Relaxed crystal structures

Li2HfO3 (Cmmm), relaxed in r2SCAN:
{"group": "Cmmm", "cell": {"a": 4.171, "b": 9.516, "c": 3.193}, "sites": [["Li", "4i", 0, 0.1572, 0], ["Hf", "2c", 0.5, 0, 0.5], ["O", "2d", 0, 0, 0.5], ["O", "4i", 0, 0.3585, 0]]}

Hf3Ni4Sb4 (I-42m), relaxed in r2SCAN:
{"group": "I-42m", "cell": {"a": 6.04, "c": 11.932}, "sites": [["Hf", "2b", 0, 0, 0.5], ["Hf", "4d", 0, 0.5, 0.25], ["Sb", "4c", 0, 0.5, 0], ["Sb", "4e", 0, 0, 0.2373], ["Ni", "8i", 0.2607, 0.2607, 0.1292]]}
